Relaxed structures from a DFT study of an O vacancy near the interface of amorphous Al2O3 on amorphous InGaZn4O7

They can include metastable forms and reference structures, such as a clean host or a free molecule. Learned potentials proposed many of the starting structures, and made any amorphous part.

A reaction's end (Al52Ga11HIn11O154Zn44, charge +1), relaxed in r2SCAN:
273
Lattice="11 0 0 0 11 0 0 0 25.5228" pbc="T T T"
Al 3.653 1.383 0.047
Zn 3.542 4.458 0.094
Zn 0.582 1.413 0.19
Zn 5.162 8.573 0.204
O 5.536 4.014 0.301
Al 10.594 4.644 0.312
O 8.707 7.742 0.288
Ga 6.682 0.404 0.45
Zn 2.253 6.999 0.453
O 6.978 9.622 0.517
Zn 10.592 7.963 0.65
In 7.335 5.501 0.845
O 3.348 8.913 0.811
O 5.941 7.093 1.264
Zn 8.64 2.135 1.475
O 2.967 5.609 1.5
O 3.966 1.846 1.711
O 10.489 1.507 1.834
O 6.841 1.222 2.093
O 10.803 4.481 2.115
In 7.731 8.328 2.106
O 7.78 3.742 2.178
O 0.957 7.612 2.161
In 5.694 3.065 2.364
Zn 4.494 6.475 2.4
Zn 1.324 5.656 2.61
O 8.264 6.375 2.604
Zn 2.531 8.917 2.665
Zn 10.783 10.812 2.768
O 9.591 9.254 2.923
O 1.719 10.644 3.007
Ga 3.066 0.932 3.077
Zn 0.348 2.763 3.157
O 4.929 4.833 3.34
O 6.995 9.499 3.63
In 8.953 4.741 3.674
Zn 10.65 7.752 3.685
O 3.867 7.854 3.657
Zn 6.329 0.496 3.828
O 2.183 2.432 3.79
O 4.412 10.924 3.808
O 5.449 2.429 4.442
O 1.978 5.455 4.456
Zn 5.329 8.889 4.491
Ga 8.686 9.969 4.566
O 10.25 3.327 4.724
In 3.442 3.834 4.698
O 10.31 0.124 4.752
Zn 5.807 5.723 4.84
O 9.993 6.273 4.944
O 1.008 8.373 4.968
Zn 2.669 7.267 5.116
O 7.697 0.385 5.319
O 7.615 4.974 5.35
Zn 1.031 10.328 5.304
O 6.407 7.361 5.595
Zn 4.371 0.551 5.676
O 9.005 8.599 5.747
In 0.406 4.822 5.754
Zn 9.47 1.546 5.891
Ga 8.188 6.842 5.908
O 4.686 4.656 6.104
O 2.511 0.271 6.164
In 6.475 3.218 6.202
O 5.1 9.758 6.212
O 1.888 3.59 6.652
In 10.782 7.968 6.714
O 3.333 7.726 6.86
Zn 6.697 10.788 6.913
Zn 1.582 1.662 7.02
O 5.459 1.437 7.07
O 8.227 2.413 7.133
Zn 5.431 8.155 7.274
O 0.627 6.158 7.427
O 0.827 9.57 7.446
Zn 2.917 9.616 7.376
O 10.757 1.505 7.561
O 8.846 6.924 7.723
Zn 4.715 5.104 7.986
O 6.273 4.009 8.229
Zn 2.408 6.798 8.237
O 6.8 9.577 8.417
Zn 9.722 2.869 8.513
Ga 2.007 3.848 8.517
O 5.637 6.736 8.55
Zn 4.267 1.191 8.579
Zn 0.089 10.888 8.642
Zn 7.017 2.308 8.78
O 2.603 2.136 8.895
Zn 7.309 5.606 8.877
Zn 10.272 5.725 8.94
O 3.893 10.306 8.924
O 3.149 5.131 9.137
In 8.399 8.505 9.202
O 8.818 4.473 9.318
O 0.422 4.018 9.399
O 9.561 10.165 9.684
O 2.356 7.757 9.847
O 5.713 1.387 9.947
O 8.59 2.048 10.059
Zn 5.719 10.223 10.057
O 10.43 7.18 10.221
O 1.192 0 10.259
O 7.544 7.061 10.429
Zn 5.54 7.287 10.399
In 2.864 9.631 10.681
Ga 8.582 0.38 10.812
In 2.167 1.727 10.982
Ga 1.07 7.296 11.042
Ga 8.439 3.691 11.085
Zn 3.467 5.133 11.212
O 4.777 8.85 11.241
O 6.616 3.927 11.325
O 7.221 10.316 11.306
Ga 5.426 2.493 11.374
Zn 0.422 4.421 11.357
Zn 10.82 10.036 11.414
O 3.728 3.215 11.551
Zn 8.991 6.951 11.738
O 3.495 0.336 11.81
O 9.616 4.963 11.817
O 4.933 6.154 11.941
O 1.699 5.801 12.033
O 1.197 8.835 12.043
O 0.736 2.691 12.145
O 9.772 0.438 12.201
O 9.398 8.645 12.644
Zn 6.469 5.321 12.745
O 8.454 2.67 12.854
Zn 4.716 7.857 12.97
Zn 7.75 9.585 13.012
O 5.648 1.636 13.107
Ga 10.19 2.018 13.118
Al 4.129 0.556 13.41
O 7.99 6.225 13.608
Zn 0.007 8.605 13.682
Zn 9.668 5.296 13.774
O 3 7.551 13.878
Zn 4.281 3.309 13.999
Al 1.992 6.099 13.999
Ga 7.099 2.463 14.074
Zn 1.582 2.717 14.141
O 6.307 8.301 14.114
O 2.711 4.471 14.236
O 0.216 6.683 14.216
O 3.209 1.689 14.297
O 6.149 4.099 14.319
O 4.209 9.993 14.307
O 0.236 1.268 14.381
O 10.516 3.73 14.355
O 7.19 10.616 14.586
O 1.218 9.638 14.846
Al 2.842 8.944 14.932
Al 7.554 7.311 14.952
Al 5.76 9.754 15.228
Al 0.359 0.036 15.536
O 7.774 1.913 15.714
O 9.006 7.869 15.804
Al 8.11 0.212 15.929
O 9.699 10.461 15.904
Al 5.856 4.771 16.048
O 1.819 6.052 16.005
Al 0.171 6.714 16.038
O 4.525 3.285 16.144
Al 10.712 3.781 16.078
O 4.351 5.744 16.054
Al 2.945 4.478 16.161
O 1.461 3.305 16.253
O 6.896 6.356 16.283
O 5.282 0.164 16.501
O 10.038 5.435 16.506
O 3.152 8.462 16.596
O 6.286 8.901 16.703
Al 9.708 9.006 16.905
Al 4.747 1.774 17.03
O 7.323 4.138 16.977
O 0.849 0.575 17.059
O 0.282 8.192 17.061
O 9.822 2.848 17.2
Al 8.436 5.447 17.415
Al 3.464 6.55 17.424
Al 1.55 2.047 17.523
Al 7.924 2.53 17.492
O 7.706 0.055 17.68
Al 6.415 7.518 17.836
Al 1.865 8.688 17.802
O 3.213 1.536 17.917
Al 6.044 10.272 17.932
O 3.032 4.78 17.969
O 6.08 2.29 18.14
O 4.977 6.684 18.472
O 7.819 6.693 18.59
O 9.434 9.445 18.61
O 2.366 7.266 18.653
O 1.025 3.001 18.916
O 2.044 10.05 18.859
O 9.124 4.618 18.96
O 8.738 1.953 19.073
Al 10.144 3.129 19.075
O 6.08 8.886 19.123
Al 8.912 0.189 19.223
Al 3.206 0.327 19.224
O 4.971 0.102 19.256
Al 2.379 4.248 19.514
Al 5.589 3.109 19.588
O 6.33 4.686 19.897
Al 9.842 8.373 19.926
O 3.815 3.11 20.105
O 1.042 5.414 20.092
Al 8.139 5.578 20.058
Al 5.116 5.949 20.066
O 10.574 0.339 20.325
O 0.577 8.426 20.25
Al 1.98 7.033 20.368
Al 1.019 10.187 20.455
O 7.706 10.954 20.518
O 9.351 6.812 20.646
Al 5.106 8.644 20.593
Al 6.038 0.367 20.697
O 3.513 5.588 20.655
O 2.374 0.404 20.799
O 10.451 3.157 20.945
O 5.858 2.088 21.035
O 3.381 8.327 20.997
O 5.941 7.113 21.194
O 9.196 9.172 21.409
Al 0.327 4.596 21.474
O 5.319 10.04 21.632
Al 10.646 1.579 21.712
H 7.559 4.013 21.746
Al 4.277 2.626 21.781
O 8.134 4.79 21.764
O 1.927 3.948 22.091
O 1.869 6.741 22.195
Al 9.407 7.613 22.213
Al 8.355 10.607 22.191
Al 3.205 5.341 22.52
O 0.866 10.195 22.455
Al 2.284 0.378 22.586
O 9.14 1.232 22.587
O 3.919 1.191 22.734
O 4.591 4.031 22.81
Al 3.078 8.066 22.793
O 1.041 1.698 22.944
O 10.482 5.36 22.886
O 6.816 0.315 23.047
Al 6.063 6.94 23.045
O 4.271 6.752 23.183
O 8.095 7.149 23.215
O 10.695 7.848 23.322
Al 5.039 10.772 23.276
Al 8.58 5.355 23.475
O 3.341 9.857 23.477
Al 7.712 1.8 23.603
Al 0.838 6.497 23.712
Al 10.731 9.549 23.677
Al 1.657 3.314 23.792
O 8.943 9.818 23.783
O 6.684 5.446 23.941
Al 5.942 3.839 24.026
O 6.118 8.501 23.967
O 2.244 5.151 24.143
O 2.056 7.926 24.323
Al 7.824 8.69 24.602
O 3.063 2.798 24.779
O 5.053 0.409 25.043
O 0.363 3.248 25.064
O 8.941 4.779 25.148
Al 2.245 9.617 25.079
O 8.087 1.395 25.285
O 0.391 9.65 25.316
O 2.21 0.396 25.409
O 0.3 6.216 25.448

A reaction's end (Al52Ga11HIn11O154Zn44, charge +1), relaxed in r2SCAN:
273
Lattice="11 0 0 0 11 0 0 0 25.5228" pbc="T T T"
Al 3.591 1.354 0.055
Zn 3.559 4.402 0.063
O 8.552 7.743 0.145
Zn 0.524 1.314 0.177
O 5.583 3.901 0.181
Zn 5.003 8.561 0.302
Al 10.638 4.554 0.362
Zn 2.201 6.971 0.399
Zn 10.5 7.904 0.448
Ga 6.577 0.489 0.49
O 7.131 9.8 0.541
In 7.515 5.814 0.62
O 3.167 8.841 0.782
O 2.987 5.603 1.442
O 5.951 7.228 1.367
O 3.986 1.855 1.706
Zn 8.673 2.134 1.813
O 10.45 1.478 1.866
O 6.893 1.3 2.096
O 7.795 3.832 2.115
O 10.834 4.448 2.148
O 0.872 7.586 2.103
In 7.734 8.435 2.089
In 5.706 3.182 2.323
Zn 4.464 6.512 2.396
O 8.478 6.486 2.474
Zn 1.343 5.675 2.589
Zn 2.399 8.887 2.647
Zn 10.794 10.8 2.827
O 9.557 9.299 2.941
O 1.718 10.664 3.009
Ga 3.071 0.943 3.066
Zn 0.357 2.765 3.192
O 4.867 4.87 3.336
In 8.933 4.814 3.639
Zn 10.573 7.72 3.609
O 3.809 7.896 3.638
O 6.965 9.57 3.628
O 2.186 2.432 3.797
O 4.42 10.977 3.836
Zn 6.313 0.599 3.878
O 5.558 2.495 4.378
O 1.951 5.466 4.449
Zn 5.296 8.925 4.46
Ga 8.652 9.993 4.584
O 10.203 3.343 4.709
In 3.407 3.852 4.708
O 10.291 0.138 4.78
Zn 5.751 5.737 4.847
O 0.949 8.374 4.913
O 9.968 6.291 4.957
Zn 2.626 7.299 5.103
O 7.694 0.421 5.346
O 7.583 5.017 5.301
Zn 0.982 10.308 5.352
O 6.355 7.379 5.569
Zn 4.313 0.497 5.722
In 0.373 4.819 5.747
O 8.945 8.612 5.758
Zn 9.454 1.561 5.915
Ga 8.128 6.861 5.915
O 4.667 4.643 6.107
O 2.464 0.242 6.199
In 6.478 3.228 6.192
O 5.114 9.755 6.206
O 1.863 3.591 6.644
In 10.736 7.936 6.667
O 3.288 7.741 6.851
Zn 6.682 10.804 6.926
O 5.421 1.455 7.034
Zn 1.569 1.662 7.045
O 8.222 2.447 7.146
Zn 5.389 8.168 7.273
O 0.596 6.149 7.421
O 0.763 9.54 7.434
Zn 2.837 9.598 7.44
O 10.74 1.499 7.574
O 8.801 6.917 7.719
Zn 4.709 5.11 7.994
O 6.274 4.031 8.215
Zn 2.379 6.787 8.227
O 6.791 9.6 8.431
Zn 9.731 2.873 8.537
Ga 2.002 3.848 8.516
O 5.623 6.752 8.54
Zn 4.27 1.194 8.58
Zn 0.065 10.874 8.649
Zn 7.026 2.345 8.798
O 2.595 2.133 8.881
Zn 7.314 5.62 8.875
O 3.879 10.308 8.925
Zn 10.266 5.72 8.955
O 3.138 5.137 9.13
In 8.386 8.51 9.196
O 8.813 4.474 9.33
O 0.42 4.012 9.405
O 9.546 10.162 9.696
O 2.337 7.77 9.822
O 5.718 1.395 9.935
O 8.594 2.051 10.071
Zn 5.719 10.228 10.074
O 10.424 7.177 10.226
O 1.19 10.991 10.251
O 7.542 7.064 10.427
Zn 5.537 7.28 10.4
In 2.865 9.622 10.696
Ga 8.579 0.384 10.828
In 2.167 1.716 10.979
Ga 1.071 7.289 11.035
Ga 8.443 3.688 11.104
Zn 3.473 5.122 11.232
O 4.778 8.843 11.244
O 6.619 3.922 11.326
O 7.208 10.34 11.333
Ga 5.429 2.489 11.38
Zn 0.429 4.41 11.372
Zn 10.814 10.021 11.418
O 3.725 3.201 11.506
Zn 8.987 6.954 11.749
O 3.503 0.328 11.811
O 9.624 4.955 11.826
O 4.947 6.148 11.945
O 1.706 5.797 12.023
O 1.202 8.827 12.037
O 9.785 0.437 12.201
O 0.738 2.676 12.156
O 9.409 8.655 12.645
Zn 6.481 5.313 12.761
O 8.459 2.658 12.869
Zn 4.747 7.851 12.984
Zn 7.754 9.59 13.026
O 5.652 1.637 13.114
Ga 10.192 2.006 13.135
Al 4.138 0.548 13.413
O 8.011 6.24 13.602
Zn 0.02 8.597 13.685
Zn 9.677 5.29 13.783
O 3.014 7.548 13.864
Zn 4.315 3.285 14.037
Al 2.004 6.092 14.008
Ga 7.118 2.438 14.102
Zn 1.584 2.697 14.14
O 6.347 8.326 14.107
O 2.725 4.449 14.209
O 0.219 6.679 14.212
O 3.21 1.682 14.285
O 6.187 4.087 14.321
O 4.235 9.996 14.326
O 0.218 1.256 14.413
O 10.52 3.728 14.377
O 7.212 10.646 14.599
O 1.241 9.63 14.833
Al 2.864 8.933 14.931
Al 7.585 7.32 14.964
Al 5.791 9.768 15.248
Al 0.37 0.006 15.551
O 7.797 1.903 15.753
O 9.058 7.832 15.838
Al 8.131 0.196 15.968
Al 5.892 4.785 16.044
O 4.355 5.721 15.992
O 1.821 6.033 15.974
Al 0.175 6.725 16.041
O 9.714 10.432 15.957
O 4.585 3.268 16.142
Al 10.746 3.777 16.098
Al 2.962 4.46 16.122
O 1.488 3.275 16.244
O 6.855 6.374 16.24
O 5.318 0.175 16.549
O 10.09 5.423 16.564
O 3.191 8.431 16.583
O 6.369 8.915 16.7
O 7.38 4.155 16.978
Al 9.73 8.977 16.973
O 0.907 0.537 17.061
Al 4.825 1.802 17.09
O 0.33 8.202 17.068
O 9.849 2.856 17.235
Al 3.506 6.521 17.386
Al 1.605 2.012 17.511
Al 7.95 2.537 17.521
Al 8.511 5.406 17.498
O 7.729 0.043 17.721
Al 6.416 7.48 17.798
Al 1.921 8.671 17.815
O 3.273 1.552 17.929
O 3.069 4.751 17.908
Al 6.069 10.268 17.97
O 6.151 2.337 18.205
O 5.018 6.575 18.429
O 7.773 6.623 18.576
O 2.417 7.218 18.622
O 9.461 9.44 18.676
O 2.199 10.044 18.846
O 1.089 2.956 18.914
O 8.77 1.925 19.107
Al 10.186 3.096 19.082
O 9.166 4.598 19.061
O 5.968 8.845 19.078
Al 8.918 0.158 19.239
Al 3.301 0.363 19.244
O 5.063 0.153 19.329
Al 2.505 4.194 19.445
Al 5.734 3.103 19.718
O 3.934 3.11 20.084
O 6.449 4.699 20.056
O 1.146 5.302 20.064
Al 8.178 5.62 20.13
Al 5.187 5.942 20.068
Al 9.973 8.51 20.076
O 0.702 8.415 20.164
O 10.649 0.268 20.28
Al 2.014 6.979 20.327
Al 1.157 10.154 20.419
O 9.313 6.992 20.492
O 3.57 5.59 20.639
Al 5.018 8.654 20.56
O 7.731 10.827 20.561
O 2.418 0.443 20.791
Al 6.073 0.351 20.851
O 10.522 3.063 20.933
O 3.29 8.348 20.98
O 5.907 2.092 21.176
O 5.843 7.171 21.187
Al 0.603 4.356 21.409
Al 10.703 1.464 21.665
O 9.493 9.206 21.658
O 5.275 9.99 21.661
Al 4.174 2.659 21.835
O 8.368 5.491 22.035
O 2.213 3.737 22.052
O 1.825 6.643 22.144
Al 9.011 7.285 22.206
Al 8.387 10.537 22.24
O 0.939 10.067 22.37
O 9.15 1.22 22.485
Al 3.275 5.364 22.505
Al 2.316 0.33 22.582
O 3.927 1.164 22.768
O 4.685 4.104 22.795
Al 2.948 8.087 22.751
O 1.024 1.627 22.945
O 6.796 0.362 22.989
O 10.84 4.801 22.967
O 7.624 7.932 23.019
Al 5.96 7.239 23.066
O 4.198 6.859 23.175
Al 7.694 1.904 23.258
Al 9.05 4.544 23.307
O 10.422 7.487 23.281
Al 10.594 9.312 23.364
Al 5.037 10.582 23.373
O 3.237 9.85 23.496
Al 0.818 6.363 23.672
Al 1.633 3.279 23.789
O 8.96 9.996 23.891
Al 5.988 4.223 23.971
O 2.275 5.098 24.095
O 5.758 8.897 24.099
O 6.511 5.87 24.174
O 1.914 7.862 24.239
Al 7.713 8.911 24.547
O 3.028 2.757 24.772
Al 2.09 9.573 25.014
O 5.007 0.41 25.079
O 0.388 3.152 25.128
O 9.019 4.65 25.093
O 0.269 9.542 25.093
O 7.814 1.742 25.156
H 7.5 2.635 25.392
O 0.293 6.125 25.434
O 2.153 0.329 25.497

A reaction's end (Al52Ga11HIn11O154Zn44, charge +1), relaxed in r2SCAN:
273
Lattice="11 0 0 0 11 0 0 0 25.5228" pbc="T T T"
Al 3.602 1.339 0.052
Zn 3.457 4.38 0.131
Zn 0.55 1.339 0.236
O 5.443 3.925 0.241
O 8.549 7.731 0.154
Al 10.687 4.554 0.383
Zn 5.058 8.62 0.368
Ga 6.616 0.509 0.527
Zn 2.199 7.018 0.456
Zn 10.492 7.885 0.497
O 7.045 9.756 0.565
In 7.542 5.801 0.687
O 3.186 8.857 0.801
O 5.978 7.203 1.413
Zn 8.599 2.283 1.472
O 2.941 5.617 1.483
O 3.935 1.861 1.708
O 10.401 1.55 1.839
O 6.86 1.36 2.135
O 7.742 3.978 2.054
O 0.85 7.598 2.101
In 7.729 8.448 2.116
O 10.828 4.463 2.159
In 5.675 3.19 2.321
Zn 4.448 6.517 2.407
O 8.636 6.568 2.524
Zn 1.318 5.697 2.638
Zn 2.36 8.917 2.668
Zn 10.727 10.88 2.818
O 9.531 9.35 2.939
O 1.665 10.693 2.989
Ga 3.035 0.955 3.072
Zn 0.313 2.758 3.199
O 4.843 4.879 3.349
Zn 10.489 7.712 3.583
O 3.779 7.91 3.634
O 6.936 9.582 3.642
In 8.922 4.819 3.651
O 2.149 2.442 3.809
O 4.389 10.982 3.831
Zn 6.294 0.617 3.871
O 5.486 2.509 4.397
O 1.934 5.469 4.479
Zn 5.257 8.949 4.46
Ga 8.629 10.016 4.591
O 10.179 3.359 4.718
In 3.397 3.846 4.716
O 10.268 0.163 4.788
Zn 5.717 5.753 4.86
O 0.916 8.377 4.873
O 9.949 6.291 5.014
Zn 2.597 7.307 5.103
O 7.551 5.023 5.285
Zn 0.957 10.31 5.336
O 7.661 0.435 5.355
O 6.339 7.391 5.574
Zn 4.298 0.528 5.711
In 0.358 4.816 5.77
O 8.927 8.623 5.753
Zn 9.43 1.576 5.918
Ga 8.112 6.869 5.918
O 4.644 4.657 6.121
O 2.446 0.248 6.182
In 6.451 3.24 6.196
O 5.068 9.766 6.214
In 10.726 7.931 6.64
O 1.849 3.587 6.654
O 3.27 7.739 6.847
Zn 6.651 10.807 6.924
O 5.405 1.464 7.04
Zn 1.549 1.658 7.041
O 8.207 2.469 7.144
Zn 5.372 8.171 7.27
O 0.587 6.157 7.436
O 0.757 9.535 7.415
Zn 2.845 9.61 7.413
O 10.724 1.496 7.579
O 8.777 6.921 7.723
Zn 4.696 5.119 8.004
O 6.262 4.038 8.223
Zn 2.365 6.793 8.23
O 6.771 9.604 8.427
Zn 9.725 2.876 8.538
Ga 1.995 3.845 8.522
O 5.614 6.76 8.542
Zn 4.258 1.192 8.583
Zn 0.061 10.861 8.638
Zn 7.017 2.349 8.794
O 2.585 2.128 8.884
Zn 7.309 5.626 8.869
O 3.868 10.307 8.923
Zn 10.259 5.725 8.959
O 3.126 5.135 9.139
In 8.367 8.515 9.186
O 8.807 4.478 9.331
O 0.412 4.008 9.408
O 9.54 10.155 9.689
O 2.348 7.757 9.837
O 5.713 1.392 9.934
O 8.586 2.05 10.068
Zn 5.711 10.231 10.074
O 10.429 7.17 10.238
O 1.183 10.981 10.245
O 7.538 7.068 10.427
Zn 5.533 7.282 10.4
In 2.86 9.618 10.691
Ga 8.578 0.382 10.821
In 2.161 1.707 10.974
Ga 1.075 7.282 11.044
Ga 8.441 3.687 11.1
Zn 3.475 5.116 11.228
O 4.777 8.846 11.245
O 6.619 3.915 11.331
O 7.207 10.338 11.328
Ga 5.428 2.484 11.379
Zn 0.427 4.407 11.369
Zn 10.807 10.007 11.409
O 3.724 3.195 11.513
Zn 8.988 6.952 11.742
O 3.497 0.324 11.812
O 9.624 4.949 11.825
O 4.947 6.143 11.943
O 1.708 5.788 12.031
O 1.202 8.824 12.041
O 9.786 0.431 12.193
O 0.741 2.673 12.152
O 9.41 8.65 12.646
Zn 6.483 5.31 12.758
O 8.465 2.652 12.869
Zn 4.747 7.847 12.978
Zn 7.755 9.584 13.017
O 5.653 1.629 13.114
Ga 10.197 1.998 13.127
Al 4.136 0.543 13.411
O 8.014 6.233 13.598
Zn 0.021 8.592 13.685
Zn 9.681 5.286 13.779
O 3.017 7.542 13.862
Zn 4.322 3.276 14.029
Al 2.01 6.085 13.999
Ga 7.123 2.429 14.098
Zn 1.591 2.696 14.13
O 6.347 8.315 14.105
O 2.738 4.445 14.207
O 0.226 6.674 14.214
O 3.214 1.675 14.291
O 6.195 4.078 14.318
O 4.237 9.99 14.322
O 0.226 1.254 14.406
O 10.533 3.727 14.372
O 7.218 10.631 14.598
O 1.244 9.624 14.837
Al 2.868 8.928 14.927
Al 7.59 7.314 14.957
Al 5.792 9.757 15.241
Al 0.38 0.007 15.546
O 7.803 1.891 15.751
O 9.056 7.836 15.832
Al 8.136 0.184 15.963
Al 5.904 4.772 16.04
O 4.374 5.719 15.987
O 1.837 6.026 15.972
Al 0.193 6.712 16.04
O 9.725 10.432 15.951
O 4.597 3.26 16.143
Al 10.758 3.771 16.091
Al 2.977 4.457 16.114
O 1.5 3.273 16.243
O 6.883 6.357 16.242
O 5.328 0.165 16.543
O 10.098 5.418 16.559
O 3.201 8.428 16.579
O 6.351 8.895 16.696
O 7.385 4.139 16.977
Al 9.745 8.974 16.956
O 0.913 0.537 17.058
Al 4.835 1.79 17.087
O 0.337 8.187 17.07
O 9.862 2.846 17.226
Al 3.526 6.517 17.382
Al 1.619 2.009 17.506
Al 7.963 2.526 17.514
Al 8.514 5.398 17.481
O 7.737 0.015 17.716
Al 6.435 7.468 17.797
Al 1.932 8.663 17.81
O 3.283 1.539 17.929
O 3.089 4.749 17.898
Al 6.073 10.248 17.96
O 6.165 2.317 18.205
O 5.037 6.567 18.431
O 7.786 6.605 18.576
O 2.439 7.216 18.619
O 9.484 9.431 18.664
O 2.185 10.038 18.845
O 1.103 2.95 18.914
O 9.179 4.578 19.047
O 8.788 1.906 19.093
Al 10.199 3.08 19.072
O 6.015 8.831 19.085
Al 8.927 0.141 19.23
Al 3.301 0.345 19.242
O 5.061 0.119 19.316
Al 2.536 4.188 19.433
Al 5.747 3.085 19.717
Al 10.002 8.473 20.036
O 3.947 3.106 20.075
O 6.473 4.679 20.059
O 1.183 5.298 20.056
Al 8.195 5.591 20.118
Al 5.217 5.931 20.068
O 0.725 8.399 20.177
O 10.644 0.253 20.303
Al 2.058 6.974 20.328
Al 1.158 10.144 20.431
O 9.337 6.958 20.471
O 3.601 5.581 20.635
Al 5.061 8.64 20.566
O 7.742 10.826 20.559
Al 6.074 0.339 20.827
O 2.427 0.419 20.798
O 10.533 3.053 20.932
O 3.334 8.335 20.979
O 5.888 2.06 21.161
O 5.882 7.151 21.194
Al 0.651 4.322 21.376
O 9.484 9.16 21.624
Al 10.705 1.459 21.678
O 5.3 9.983 21.663
Al 4.192 2.635 21.829
O 2.248 3.716 22.038
O 8.393 5.473 22.044
O 1.873 6.649 22.141
Al 9.015 7.355 22.155
Al 8.402 10.5 22.215
O 0.933 10.055 22.389
O 9.166 1.208 22.53
Al 3.305 5.341 22.498
Al 2.325 0.319 22.593
O 3.937 1.148 22.776
O 4.701 4.08 22.799
Al 3.002 8.07 22.755
O 1.035 1.628 22.933
O 10.958 4.822 22.945
O 6.823 0.281 23.034
O 7.636 7.903 23.033
Al 5.983 7.202 23.087
O 4.233 6.817 23.173
O 10.423 7.434 23.265
H 7.194 3.23 23.418
Al 9.26 4.87 23.367
Al 10.62 9.277 23.401
Al 5.054 10.557 23.388
O 3.255 9.832 23.492
Al 7.812 1.638 23.564
Al 0.902 6.373 23.679
Al 1.655 3.264 23.775
O 8.975 9.949 23.874
Al 5.867 4.242 24.09
O 2.306 5.085 24.088
O 5.757 8.853 24.103
O 6.556 5.827 24.208
O 1.96 7.846 24.246
Al 7.699 8.897 24.559
O 3.034 2.739 24.763
Al 2.11 9.565 25.017
O 5.027 0.399 25.094
O 0.42 3.165 25.124
O 9.066 4.646 25.077
O 0.288 9.487 25.105
O 7.931 1.587 25.278
O 0.312 6.123 25.419
O 2.148 0.325 25.462
